Relaxed surfaces of W4B3 (Pc)

Miller indices refer to the conventional cell with roughly a = 4.4 Å, b = 4.4 Å, c = 8.6 Å, beta = 104.6°. A slab's termination, or an adsorbate's site, needn't be the most stable one. Unless it was free, the lattice is the bulk crystal's, which may come from another functional.

A (001) slab (12 B and 16 W atoms), relaxed in r2SCAN with the first 11 atoms held:
28
Lattice="4.3482 0 0 0 4.3488 0 0 0 30.673" pbc="T T F"
W 3.805 1.638 12.337
W 1.63 3.803 12.337
W 1.627 1.628 14.092
W 3.791 3.812 14.066
B 3.786 1.621 14.823
B 1.638 3.823 14.826
B 0.54 2.724 15.847
W 0.54 0.546 16.576
W 2.716 2.71 16.575
W 2.701 0.537 18.305
W 0.537 2.72 18.331
B 2.745 2.749 7.572
W 2.733 0.57 8.163
W 0.567 2.736 8.161
W 0.536 0.538 9.789
W 2.717 2.72 9.921
B 2.719 0.534 10.566
B 0.532 2.721 10.565
B 1.625 1.62 11.616
B 0.543 0.534 19.047
B 2.7 2.725 19.047
B 3.793 1.628 20.127
W 1.621 1.636 20.8
W 3.801 3.804 20.799
W 3.799 1.633 22.588
W 1.618 3.802 22.601
B 1.622 1.632 23.091
B 3.798 3.804 23.09

A (010) slab (18 B and 24 W atoms), relaxed in r2SCAN:
42
Lattice="4.3482 0 0 -2.1686 8.4766 0 0 0 26.7339" pbc="T T F"
B 0.542 4.788 7.356
W 2.71 5.486 7.535
W 0.525 7.104 7.509
B -0.499 3.582 8.117
B 1.671 0.613 8.382
W 1.666 3.026 8.499
W 3.818 1.284 8.555
W -1.63 7.247 9.487
B 2.684 4.744 9.606
W 0.538 5.46 9.609
B 0.535 8.003 9.581
B 3.818 0.517 10.646
W -0.533 3.002 10.593
W 1.632 1.275 10.676
W 0.549 7.22 11.721
B 0.547 4.751 11.756
W 2.698 5.506 11.755
B 1.615 0.505 12.801
W 3.801 1.244 12.806
W 1.637 2.991 12.819
B -0.546 3.715 12.817
B 2.705 4.743 13.933
W 0.543 5.482 13.927
W -1.622 7.229 13.915
B 0.543 7.953 13.917
B 3.805 0.513 14.978
W 1.608 1.268 14.978
W -0.541 2.981 15.013
B 0.559 4.756 16.088
W 2.721 5.513 16.058
W 0.557 7.24 16.141
B 1.594 0.505 17.128
W 3.797 1.222 17.124
W 1.628 3.008 17.247
B -0.554 3.765 17.153
W 0.559 5.522 18.179
W -1.593 7.264 18.235
B 2.761 4.851 18.352
B 0.591 7.82 18.617
W 1.62 1.248 19.198
W -0.564 2.865 19.225
B 3.801 0.55 19.378
